Relaxed structures from a DFT study of interstitial S at the prismatic ⟨a⟩ edge dislocation in Ti (P63/mmc)

They can include metastable forms and reference structures, such as a clean host or a free molecule. Learned potentials proposed many of the starting structures, and made any amorphous part.

The defect in the dipole's cell (STi648), relaxed in PBEsol with the first 418 atoms held:
649
Lattice="39.0903 0 0 1.3669 30.2865 0 0 0 9.1859" pbc="T T T"
Ti 32.385 1.411 0.001
Ti 35.373 1.464 0.001
Ti 38.375 1.549 0.001
Ti 2.349 1.72 0.001
Ti 5.351 1.794 0.001
Ti 8.366 1.8 0.001
Ti 11.387 1.804 0.001
Ti 30.874 3.868 0.001
Ti 33.861 3.909 0.001
Ti 36.849 3.979 0.001
Ti 0.764 4.079 0.001
Ti 3.854 4.269 0.001
Ti 6.862 4.295 0.001
Ti 9.87 4.295 0.001
Ti 12.877 4.305 0.001
Ti 15.878 4.289 0.001
Ti 26.432 6.398 0.001
Ti 29.382 6.362 0.001
Ti 32.337 6.375 0.001
Ti 35.302 6.436 0.001
Ti 23.477 6.478 0.001
Ti 38.282 6.525 0.001
Ti 2.228 6.642 0.002
Ti 20.506 6.574 0.001
Ti 17.483 6.685 0.001
Ti 5.391 6.898 0.001
Ti 8.375 6.884 0.002
Ti 11.351 6.891 0.001
Ti 14.333 6.92 0.001
Ti 27.943 8.894 0.002
Ti 30.827 8.877 0.002
Ti 33.71 8.913 0.002
Ti 25.071 8.961 0.001
Ti 36.578 9 0.001
Ti 22.211 9.059 0.001
Ti 39.423 9.109 0.001
Ti 19.377 9.171 0.001
Ti 3.113 9.296 0.001
Ti 16.602 9.344 0.001
Ti 5.839 9.607 0.001
Ti 8.523 9.632 0
Ti 11.192 9.638 0.001
Ti 13.875 9.627 0
Ti 29.385 11.42 0.002
Ti 32.224 11.43 0.001
Ti 26.554 11.479 0.002
Ti 35.054 11.508 0.001
Ti 23.729 11.575 0.001
Ti 37.869 11.627 0.001
Ti 20.923 11.703 0.001
Ti 1.561 11.802 0.001
Ti 18.141 11.864 0.001
Ti 4.327 12.024 0.001
Ti 15.372 12.058 0
Ti 7.117 12.158 0
Ti 9.85 12.176 0
Ti 12.583 12.172 0
Ti 30.789 13.971 0.002
Ti 33.586 14.032 0.001
Ti 36.386 14.142 0.001
Ti 39.161 14.312 0.001
Ti 2.85 14.49 0
Ti 16.836 14.532 0
Ti 5.649 14.619 0
Ti 14.035 14.642 0
Ti 8.451 14.713 0
Ti 11.234 14.721 0
Ti 34.924 16.655 0.001
Ti 37.693 16.821 0.001
Ti 1.383 16.986 0.001
Ti 4.19 17.102 0
Ti 15.478 17.134 0
Ti 7.008 17.199 0
Ti 12.66 17.216 0
Ti 9.834 17.254 0
Ti 36.209 19.306 0.001
Ti 38.987 19.47 0.001
Ti 2.712 19.585 0
Ti 5.546 19.679 0
Ti 8.393 19.742 0
Ti 11.25 19.751 0
Ti 37.467 21.936 0.001
Ti 1.205 22.046 0.001
Ti 4.048 22.139 0
Ti 6.919 22.209 0
Ti 9.806 22.24 0
Ti 12.693 22.23 0
Ti 38.474 24.483 0.001
Ti 2.381 24.583 0.001
Ti 5.343 24.656 0.001
Ti 8.299 24.703 0.001
Ti 11.252 24.716 0.001
Ti 36.793 26.791 0.001
Ti 39.858 26.967 0.001
Ti 3.774 27.076 0.001
Ti 6.763 27.138 0.001
Ti 9.754 27.17 0.001
Ti 12.748 27.167 0.001
Ti 35.273 29.254 0.001
Ti 38.268 29.313 0.001
Ti 2.236 29.48 0.001
Ti 5.241 29.573 0.001
Ti 8.236 29.614 0.001
Ti 11.249 29.623 0.001
Ti 33.896 0.686 2.298
Ti 36.899 0.769 2.298
Ti 0.867 0.935 2.298
Ti 3.864 1.004 2.298
Ti 6.856 1.041 2.298
Ti 9.875 1.048 2.298
Ti 12.889 1.037 2.298
Ti 32.376 3.125 2.298
Ti 35.368 3.178 2.298
Ti 38.373 3.281 2.298
Ti 2.346 3.454 2.298
Ti 5.339 3.489 2.298
Ti 8.357 3.471 2.298
Ti 11.383 3.473 2.298
Ti 14.395 3.491 2.297
Ti 27.9 5.572 2.298
Ti 30.854 5.567 2.298
Ti 33.814 5.604 2.298
Ti 36.776 5.669 2.298
Ti 0.678 5.772 2.298
Ti 19.022 5.796 2.297
Ti 3.771 5.925 2.298
Ti 6.843 5.861 2.298
Ti 9.865 5.852 2.298
Ti 12.887 5.869 2.298
Ti 15.95 5.94 2.297
Ti 29.377 8.042 2.298
Ti 23.627 8.146 2.298
Ti 26.494 8.072 2.298
Ti 32.266 8.056 2.298
Ti 35.148 8.111 2.298
Ti 20.787 8.239 2.297
Ti 38.002 8.199 2.298
Ti 1.756 8.311 2.298
Ti 7.156 8.42 2.299
Ti 9.861 8.409 2.297
Ti 12.566 8.43 2.298
Ti 17.958 8.35 2.297
Ti 4.507 8.522 2.297
Ti 15.214 8.545 2.297
Ti 27.948 10.547 2.298
Ti 30.805 10.533 2.298
Ti 25.107 10.613 2.298
Ti 33.66 10.571 2.298
Ti 22.278 10.708 2.297
Ti 36.501 10.655 2.298
Ti 19.467 10.822 2.297
Ti 39.325 10.765 2.298
Ti 3.027 10.933 2.298
Ti 8.491 11.031 2.296
Ti 11.216 11.036 2.297
Ti 16.682 10.976 2.297
Ti 5.783 11.106 2.297
Ti 13.925 11.126 2.296
Ti 29.373 13.038 2.298
Ti 26.55 13.103 2.298
Ti 32.21 13.051 2.298
Ti 35.032 13.135 2.298
Ti 37.844 13.247 2.298
Ti 20.94 13.322 2.297
Ti 1.539 13.408 2.297
Ti 18.159 13.468 2.297
Ti 4.312 13.583 2.297
Ti 15.382 13.616 2.296
Ti 7.101 13.678 2.296
Ti 9.845 13.676 2.296
Ti 12.59 13.691 2.296
Ti 33.584 15.617 2.298
Ti 36.382 15.738 2.298
Ti 39.16 15.911 2.297
Ti 2.842 16.089 2.297
Ti 5.642 16.208 2.297
Ti 14.029 16.231 2.296
Ti 8.444 16.283 2.297
Ti 11.225 16.29 2.296
Ti 34.911 18.2 2.297
Ti 37.671 18.414 2.297
Ti 1.352 18.601 2.297
Ti 4.16 18.729 2.297
Ti 6.988 18.82 2.297
Ti 12.653 18.835 2.297
Ti 9.82 18.866 2.297
Ti 36.125 20.921 2.298
Ti 38.881 21.12 2.297
Ti 2.621 21.239 2.297
Ti 5.482 21.335 2.297
Ti 8.358 21.395 2.297
Ti 11.242 21.402 2.297
Ti 36.908 23.605 2.297
Ti 39.953 23.716 2.297
Ti 3.851 23.811 2.297
Ti 6.816 23.886 2.297
Ti 9.772 23.919 2.297
Ti 12.721 23.905 2.297
Ti 38.375 26.168 2.297
Ti 2.291 26.268 2.297
Ti 5.279 26.346 2.297
Ti 8.265 26.399 2.297
Ti 11.247 26.414 2.297
Ti 36.784 28.528 2.297
Ti 39.85 28.698 2.297
Ti 3.764 28.789 2.297
Ti 6.75 28.849 2.297
Ti 9.744 28.885 2.297
Ti 12.745 28.879 2.297
Ti 32.385 1.41 4.594
Ti 35.373 1.464 4.594
Ti 38.375 1.549 4.594
Ti 2.349 1.72 4.594
Ti 5.351 1.794 4.594
Ti 8.366 1.8 4.594
Ti 11.387 1.803 4.594
Ti 30.874 3.868 4.594
Ti 33.861 3.909 4.594
Ti 36.849 3.979 4.594
Ti 0.764 4.079 4.594
Ti 3.854 4.269 4.594
Ti 6.862 4.295 4.594
Ti 9.87 4.295 4.594
Ti 12.877 4.305 4.594
Ti 15.878 4.289 4.594
Ti 26.432 6.398 4.594
Ti 29.382 6.362 4.594
Ti 32.337 6.375 4.594
Ti 35.302 6.436 4.594
Ti 23.477 6.478 4.594
Ti 38.282 6.525 4.594
Ti 2.228 6.642 4.595
Ti 20.506 6.574 4.594
Ti 17.483 6.685 4.594
Ti 5.39 6.898 4.594
Ti 8.375 6.884 4.595
Ti 11.351 6.89 4.594
Ti 14.332 6.92 4.594
Ti 27.943 8.894 4.594
Ti 30.827 8.877 4.595
Ti 33.71 8.913 4.595
Ti 25.071 8.961 4.594
Ti 36.578 9 4.594
Ti 22.211 9.059 4.594
Ti 39.423 9.109 4.594
Ti 19.377 9.171 4.594
Ti 3.113 9.296 4.594
Ti 16.602 9.344 4.594
Ti 5.839 9.607 4.594
Ti 8.523 9.632 4.593
Ti 11.192 9.638 4.594
Ti 13.875 9.628 4.593
Ti 29.385 11.419 4.595
Ti 32.224 11.43 4.594
Ti 26.554 11.479 4.594
Ti 35.054 11.508 4.594
Ti 23.729 11.575 4.594
Ti 37.869 11.626 4.594
Ti 20.923 11.703 4.594
Ti 1.561 11.802 4.594
Ti 18.142 11.864 4.594
Ti 4.327 12.024 4.593
Ti 15.372 12.058 4.593
Ti 7.117 12.158 4.593
Ti 9.85 12.176 4.593
Ti 12.583 12.172 4.593
Ti 30.789 13.971 4.595
Ti 33.586 14.032 4.594
Ti 36.386 14.142 4.594
Ti 39.161 14.313 4.594
Ti 2.85 14.49 4.593
Ti 16.836 14.532 4.593
Ti 5.649 14.619 4.593
Ti 14.035 14.642 4.593
Ti 8.451 14.714 4.593
Ti 11.234 14.721 4.593
Ti 34.924 16.655 4.594
Ti 37.693 16.821 4.594
Ti 1.383 16.986 4.594
Ti 4.19 17.102 4.593
Ti 15.478 17.134 4.593
Ti 7.008 17.199 4.593
Ti 12.66 17.216 4.593
Ti 9.834 17.254 4.593
Ti 36.209 19.306 4.594
Ti 38.987 19.47 4.594
Ti 2.712 19.585 4.593
Ti 5.546 19.679 4.593
Ti 8.393 19.742 4.593
Ti 11.25 19.751 4.593
Ti 37.467 21.935 4.594
Ti 1.205 22.046 4.594
Ti 4.048 22.139 4.593
Ti 6.919 22.209 4.593
Ti 9.806 22.24 4.593
Ti 12.693 22.23 4.593
Ti 38.474 24.483 4.594
Ti 2.381 24.582 4.593
Ti 5.343 24.656 4.594
Ti 8.299 24.703 4.593
Ti 11.252 24.716 4.593
Ti 36.793 26.791 4.594
Ti 39.858 26.967 4.594
Ti 3.774 27.076 4.594
Ti 6.763 27.138 4.594
Ti 9.754 27.17 4.594
Ti 12.748 27.167 4.594
Ti 35.273 29.254 4.594
Ti 38.268 29.313 4.594
Ti 2.236 29.48 4.594
Ti 5.241 29.573 4.594
Ti 8.236 29.614 4.594
Ti 11.249 29.623 4.594
Ti 33.896 0.685 6.891
Ti 36.899 0.769 6.89
Ti 0.867 0.935 6.891
Ti 3.864 1.004 6.89
Ti 6.856 1.041 6.891
Ti 9.875 1.048 6.891
Ti 12.889 1.037 6.89
Ti 32.376 3.125 6.891
Ti 35.368 3.178 6.891
Ti 38.373 3.281 6.891
Ti 2.346 3.454 6.891
Ti 5.339 3.489 6.891
Ti 8.357 3.471 6.891
Ti 11.383 3.473 6.891
Ti 14.395 3.491 6.89
Ti 27.901 5.572 6.891
Ti 30.854 5.567 6.891
Ti 33.814 5.604 6.891
Ti 36.776 5.669 6.891
Ti 0.678 5.773 6.891
Ti 19.022 5.796 6.89
Ti 3.771 5.925 6.891
Ti 6.843 5.861 6.89
Ti 9.865 5.852 6.891
Ti 12.887 5.869 6.891
Ti 15.95 5.94 6.89
Ti 29.377 8.042 6.891
Ti 23.627 8.146 6.891
Ti 26.494 8.072 6.891
Ti 32.266 8.056 6.891
Ti 35.148 8.111 6.891
Ti 20.787 8.239 6.89
Ti 38.002 8.199 6.891
Ti 1.756 8.311 6.891
Ti 7.156 8.42 6.893
Ti 9.861 8.409 6.89
Ti 12.566 8.43 6.89
Ti 17.958 8.35 6.89
Ti 4.507 8.522 6.89
Ti 15.214 8.545 6.89
Ti 27.948 10.547 6.891
Ti 30.805 10.533 6.891
Ti 25.107 10.613 6.891
Ti 33.66 10.571 6.891
Ti 22.278 10.708 6.89
Ti 36.501 10.655 6.891
Ti 19.467 10.822 6.89
Ti 39.325 10.765 6.891
Ti 3.027 10.933 6.891
Ti 8.491 11.031 6.889
Ti 11.216 11.037 6.89
Ti 16.682 10.977 6.89
Ti 5.783 11.106 6.89
Ti 13.925 11.126 6.889
Ti 29.373 13.038 6.891
Ti 26.55 13.103 6.891
Ti 32.21 13.051 6.891
Ti 35.033 13.135 6.891
Ti 37.844 13.247 6.891
Ti 20.94 13.322 6.89
Ti 1.539 13.408 6.89
Ti 18.159 13.468 6.89
Ti 4.312 13.583 6.89
Ti 15.382 13.616 6.889
Ti 7.101 13.678 6.889
Ti 9.845 13.676 6.89
Ti 12.59 13.691 6.889
Ti 33.584 15.617 6.891
Ti 36.382 15.738 6.891
Ti 39.16 15.911 6.89
Ti 2.842 16.089 6.89
Ti 5.642 16.209 6.89
Ti 14.029 16.231 6.89
Ti 8.444 16.283 6.89
Ti 11.226 16.29 6.89
Ti 34.912 18.2 6.89
Ti 37.67 18.414 6.89
Ti 1.352 18.601 6.89
Ti 4.16 18.729 6.89
Ti 6.988 18.82 6.89
Ti 12.653 18.835 6.89
Ti 9.82 18.866 6.89
Ti 36.125 20.92 6.891
Ti 38.881 21.12 6.891
Ti 2.621 21.239 6.89
Ti 5.482 21.335 6.89
Ti 8.358 21.395 6.89
Ti 11.242 21.402 6.89
Ti 36.907 23.605 6.89
Ti 39.953 23.716 6.89
Ti 3.851 23.811 6.89
Ti 6.816 23.886 6.89
Ti 9.772 23.919 6.89
Ti 12.721 23.905 6.89
Ti 38.375 26.168 6.89
Ti 2.291 26.268 6.89
Ti 5.279 26.346 6.89
Ti 8.265 26.399 6.89
Ti 11.247 26.414 6.89
Ti 36.784 28.528 6.89
Ti 39.85 28.698 6.89
Ti 3.764 28.789 6.89
Ti 6.75 28.849 6.89
Ti 9.744 28.885 6.89
Ti 12.745 28.879 6.89
Ti 29.391 1.391 0.005
Ti 14.39 1.802 0
Ti 27.895 3.877 0.002
Ti 18.952 4.106 -0.001
Ti 27.994 14.012 0.006
Ti 25.189 14.102 0.009
Ti 22.401 14.225 0.001
Ti 19.626 14.391 0.006
Ti 26.618 16.631 0.018
Ti 29.395 16.583 0.018
Ti 32.139 16.573 0.01
Ti 23.852 16.758 0.016
Ti 21.092 16.919 0.008
Ti 33.464 19.141 0.009
Ti 28.041 19.188 0.047
Ti 30.761 19.226 0.025
Ti 25.265 19.329 0.025
Ti 19.763 19.53 0.013
Ti 26.747 21.733 0.023
Ti 34.74 21.729 0.011
Ti 29.406 21.856 0.025
Ti 32.104 21.85 0.03
Ti 35.376 24.339 0.008
Ti 29.356 24.419 0.022
Ti 32.35 24.415 0.015
Ti 27.742 26.776 -0.001
Ti 30.782 26.81 0.011
Ti 33.812 26.788 0.008
Ti 29.262 29.235 0.013
Ti 32.282 29.229 0.005
Ti 24.078 22.202 0.242
S 24.296 24.643 1.153
Ti 21.928 23.716 2.101
Ti 19.835 21.23 2.248
Ti 21.903 0.731 2.289
Ti 24.884 0.682 2.282
Ti 27.871 0.662 2.298
Ti 30.893 0.656 2.297
Ti 18.83 0.947 2.281
Ti 15.875 0.995 2.288
Ti 26.385 3.132 2.291
Ti 29.38 3.108 2.296
Ti 23.399 3.172 2.294
Ti 20.428 3.285 2.288
Ti 17.368 3.465 2.292
Ti 24.947 5.617 2.295
Ti 22.001 5.687 2.296
Ti 23.737 13.191 2.3
Ti 30.776 15.544 2.303
Ti 27.977 15.585 2.307
Ti 25.18 15.683 2.317
Ti 22.388 15.802 2.304
Ti 19.614 16.005 2.298
Ti 16.837 16.132 2.294
Ti 26.62 18.135 2.308
Ti 29.393 18.09 2.317
Ti 32.126 18.09 2.309
Ti 23.842 18.293 2.317
Ti 21.117 18.514 2.301
Ti 18.296 18.642 2.28
Ti 15.476 18.765 2.289
Ti 30.734 20.635 2.322
Ti 33.41 20.625 2.308
Ti 25.359 20.689 2.347
Ti 22.647 20.982 2.331
Ti 14.121 21.344 2.292
Ti 17.011 21.282 2.279
Ti 33.789 23.344 2.306
Ti 30.843 23.383 2.325
Ti 18.618 23.711 2.252
Ti 15.64 23.848 2.276
Ti 26.237 25.923 2.296
Ti 29.263 25.971 2.314
Ti 32.283 25.967 2.307
Ti 35.28 25.982 2.301
Ti 17.222 26.313 2.264
Ti 20.145 26.253 2.256
Ti 14.223 26.371 2.288
Ti 24.757 28.488 2.297
Ti 27.745 28.457 2.294
Ti 30.768 28.473 2.303
Ti 33.779 28.472 2.301
Ti 21.663 28.711 2.279
Ti 15.725 28.839 2.285
Ti 18.695 28.75 2.28
Ti 28.061 20.622 2.355
Ti 27.943 23.335 2.377
Ti 23.124 26.247 2.463
Ti 25.109 23.289 2.841
Ti 20.087 24.537 4.423
Ti 19.742 19.514 4.542
Ti 21.23 21.965 4.497
Ti 17.125 24.634 4.537
Ti 26.399 1.437 4.59
Ti 29.4 1.4 4.592
Ti 20.427 1.549 4.577
Ti 23.417 1.452 4.586
Ti 14.388 1.804 4.589
Ti 17.372 1.754 4.587
Ti 24.913 3.929 4.59
Ti 27.896 3.879 4.592
Ti 21.938 4.003 4.591
Ti 18.952 4.107 4.587
Ti 27.996 14.011 4.599
Ti 25.189 14.091 4.601
Ti 22.399 14.218 4.602
Ti 19.623 14.386 4.592
Ti 26.64 16.612 4.617
Ti 29.405 16.575 4.609
Ti 32.141 16.569 4.601
Ti 23.84 16.732 4.611
Ti 21.083 16.899 4.6
Ti 18.286 17.03 4.597
Ti 33.465 19.142 4.603
Ti 25.319 19.164 4.627
Ti 28.043 19.165 4.619
Ti 30.761 19.225 4.613
Ti 16.927 19.617 4.576
Ti 14.097 19.702 4.595
Ti 34.739 21.73 4.601
Ti 32.106 21.846 4.614
Ti 29.417 21.855 4.623
Ti 18.436 22.087 4.602
Ti 15.571 22.175 4.57
Ti 35.384 24.338 4.599
Ti 29.43 24.427 4.634
Ti 32.379 24.413 4.613
Ti 14.192 24.689 4.59
Ti 24.873 26.761 4.598
Ti 27.818 26.846 4.599
Ti 30.819 26.818 4.603
Ti 33.819 26.789 4.599
Ti 18.672 27.049 4.588
Ti 21.553 27.004 4.574
Ti 15.725 27.128 4.567
Ti 23.268 29.229 4.581
Ti 32.289 29.239 4.599
Ti 26.306 29.283 4.578
Ti 29.282 29.25 4.591
Ti 20.189 29.524 4.563
Ti 14.251 29.615 4.592
Ti 17.228 29.578 4.58
Ti 22.554 19.416 4.676
Ti 24.003 21.774 4.728
Ti 26.745 21.785 4.693
Ti 23.071 24.449 4.712
Ti 26.547 24.427 4.716
Ti 21.304 23.547 6.675
Ti 24.844 23.518 6.779
Ti 18.546 23.795 6.825
Ti 20.206 26.149 6.849
Ti 23.149 26.386 6.765
Ti 24.897 0.7 6.89
Ti 27.89 0.668 6.89
Ti 30.895 0.66 6.894
Ti 21.884 0.765 6.867
Ti 18.829 0.944 6.882
Ti 15.865 0.997 6.88
Ti 26.392 3.14 6.891
Ti 29.382 3.11 6.892
Ti 23.405 3.183 6.88
Ti 20.413 3.287 6.883
Ti 17.37 3.469 6.886
Ti 24.947 5.619 6.89
Ti 21.999 5.692 6.887
Ti 23.74 13.192 6.895
Ti 30.777 15.544 6.9
Ti 27.979 15.586 6.908
Ti 25.179 15.686 6.904
Ti 22.391 15.822 6.902
Ti 19.619 15.985 6.895
Ti 16.831 16.129 6.889
Ti 29.39 18.088 6.916
Ti 32.127 18.087 6.901
Ti 26.628 18.153 6.931
Ti 23.866 18.316 6.92
Ti 21.072 18.514 6.897
Ti 15.485 18.745 6.886
Ti 18.307 18.663 6.883
Ti 28.089 20.594 6.936
Ti 30.751 20.626 6.918
Ti 33.414 20.627 6.903
Ti 25.344 20.742 6.923
Ti 19.86 21.087 6.869
Ti 16.956 21.25 6.87
Ti 14.114 21.358 6.881
Ti 27.942 23.309 6.942
Ti 33.795 23.345 6.907
Ti 30.855 23.37 6.925
Ti 15.659 23.835 6.869
Ti 26.301 26.017 6.897
Ti 29.278 25.97 6.906
Ti 32.284 25.972 6.903
Ti 35.281 25.981 6.895
Ti 17.159 26.301 6.874
Ti 14.22 26.385 6.881
Ti 27.778 28.501 6.905
Ti 30.765 28.478 6.899
Ti 33.781 28.472 6.894
Ti 24.822 28.553 6.85
Ti 21.6 28.72 6.868
Ti 15.732 28.826 6.878
Ti 18.706 28.766 6.866
Ti 22.692 21.211 6.999
Ti 22.831 24.506 8.559
Ti 18.417 22.096 9.118
Ti 24.734 26.764 9.105
Ti 21.639 26.974 9.143
Ti 18.703 27.067 9.133
Ti 23.284 29.272 9.134
Ti 26.397 1.415 9.183
Ti 20.437 1.549 9.177
Ti 23.403 1.469 9.173
Ti 17.372 1.752 9.177
Ti 24.908 3.924 9.184
Ti 21.941 4.01 9.179
Ti 18.29 17.036 9.177
Ti 22.558 19.454 9.181
Ti 16.931 19.624 9.18
Ti 14.096 19.704 9.176
Ti 21.27 22.072 9.171
Ti 15.562 22.173 9.175
Ti 26.372 24.309 9.153
Ti 20.019 24.531 9.161
Ti 17.123 24.624 9.173
Ti 14.194 24.691 9.17
Ti 15.721 27.134 9.182
Ti 26.241 29.243 9.179
Ti 20.207 29.505 9.18
Ti 14.254 29.617 9.181
Ti 17.24 29.574 9.171
